Relaxed structures: Pm-3m HfIr3(110) on Pm-3m RbAu(110)

1 cell of HfIr3(110) on 1 of RbAu(110), with [001] along [001]; the film is strained by +3.1% and +3.1% in the plane and −1.2% along its normal. The learned potential PET-MAD placed the film on the substrate, for up to three pairs of terminations. DFT then relaxed up to 6 Å on each side of the interface, with the rest of the substrate held and the rest of the film rigid, and the same atoms of each slab alone.

The interface (8 Au, 5 Hf, 15 Ir and 8 Rb atoms), relaxed in r2SCAN+rVV10:
36
Lattice="4.0465 0 0 0 5.7226 0 0 0 48" pbc="T T F"
Rb 4.043 2.87 6.915
Au 2.016 0.012 7.096
Rb 4.043 0.004 9.847
Au 2.021 2.867 9.768
Au 2.023 0 12.652
Rb 0 2.861 12.652
Rb 0 0 15.513
Au 2.023 2.861 15.513
Au 2.023 0 18.374
Rb 0 2.861 18.374
Rb 0 0 21.236
Au 2.023 2.861 21.236
Rb 0.002 2.879 23.942
Au 2.025 5.551 24.327
Au 2.024 4.033 26.694
Rb 0 1.083 26.773
Ir 2.022 2.705 28.99
Ir 2.022 5.455 29.039
Ir 4.045 1.209 30.264
Hf 4.045 4.054 30.282
Ir 2.022 2.631 31.651
Ir 2.022 5.517 31.653
Hf 4.045 1.218 33.013
Ir 4.045 4.075 33.014
Ir 2.022 2.654 34.372
Ir 2.021 5.512 34.375
Ir 4.045 1.222 35.745
Hf 4.045 4.082 35.745
Ir 2.022 2.657 37.139
Ir 2.022 5.506 37.138
Hf 4.042 1.223 38.456
Ir 4.046 4.082 38.506
Ir 2.021 2.647 39.927
Ir 2.023 5.513 39.93
Ir 4.046 1.216 41.074
Hf 4.044 4.083 41.095

The strained slab of Pm-3m HfIr3(110) alone (5 Hf and 15 Ir atoms), relaxed in r2SCAN+rVV10:
20
Lattice="4.0465 0 0 0 5.7226 0 0 0 25.6" pbc="T T F"
Ir 2.019 2.675 6.791
Ir 2.019 5.502 6.791
Ir 4.042 1.228 8.004
Hf 4.042 4.089 8.006
Ir 2.019 2.647 9.38
Ir 2.019 5.53 9.381
Ir 4.042 4.088 10.746
Hf 4.042 1.227 10.76
Ir 2.019 2.659 12.105
Ir 2.018 5.518 12.108
Ir 4.042 1.227 13.478
Hf 4.042 4.088 13.478
Ir 2.018 2.663 14.871
Ir 2.019 5.512 14.87
Hf 4.039 1.228 16.189
Ir 4.043 4.087 16.239
Ir 2.018 2.653 17.66
Ir 2.02 5.519 17.663
Ir 4.043 1.222 18.807
Hf 4.041 4.088 18.828

The interface (8 Au, 5 Hf, 15 Ir and 8 Rb atoms), relaxed in r2SCAN+rVV10:
36
Lattice="4.0465 0 0 0 5.7226 0 0 0 48" pbc="T T F"
Rb 4.043 2.87 6.535
Au 2.016 0.012 6.716
Au 2.021 2.867 9.388
Rb 4.043 0.004 9.467
Au 2.023 0 12.272
Rb 0 2.861 12.272
Rb 0 0 15.133
Au 2.023 2.861 15.133
Au 2.023 0 17.994
Rb 0 2.861 17.994
Rb 0 0 20.856
Au 2.023 2.861 20.856
Au 2.023 5.663 23.585
Rb 0 2.807 23.745
Rb 4.038 5.645 26.341
Au 2.384 3.064 27.863
Hf 0.403 1.664 29.441
Ir 0.401 4.538 29.425
Ir 2.426 0.202 30.604
Ir 2.427 3.092 30.643
Ir 0.401 1.644 32.038
Hf 0.402 4.514 32.075
Ir 2.426 0.214 33.391
Ir 2.425 3.082 33.389
Hf 0.402 1.649 34.767
Ir 0.402 4.511 34.767
Ir 2.425 0.218 36.14
Ir 2.426 3.082 36.137
Ir 0.404 1.652 37.509
Hf 0.4 4.515 37.527
Ir 2.423 0.246 38.877
Ir 2.426 3.058 38.877
Hf 0.403 1.659 40.267
Ir 0.406 4.518 40.32
Ir 2.429 0.213 41.473
Ir 2.426 3.101 41.473

The strained slab of Pm-3m HfIr3(110) alone (5 Hf and 15 Ir atoms), relaxed in r2SCAN+rVV10:
20
Lattice="4.0465 0 0 0 5.7226 0 0 0 25.6" pbc="T T F"
Hf 0.403 1.644 6.799
Ir 0.403 4.506 6.827
Ir 2.426 0.194 7.962
Ir 2.426 3.094 7.962
Ir 0.403 1.644 9.371
Hf 0.403 4.506 9.43
Ir 2.426 0.213 10.75
Ir 2.426 3.075 10.75
Hf 0.403 1.643 12.123
Ir 0.403 4.505 12.122
Ir 2.426 0.212 13.495
Ir 2.427 3.076 13.492
Ir 0.405 1.645 14.865
Hf 0.401 4.509 14.882
Ir 2.424 0.24 16.233
Ir 2.426 3.052 16.233
Hf 0.404 1.653 17.622
Ir 0.407 4.511 17.676
Ir 2.43 0.206 18.829
Ir 2.427 3.095 18.828
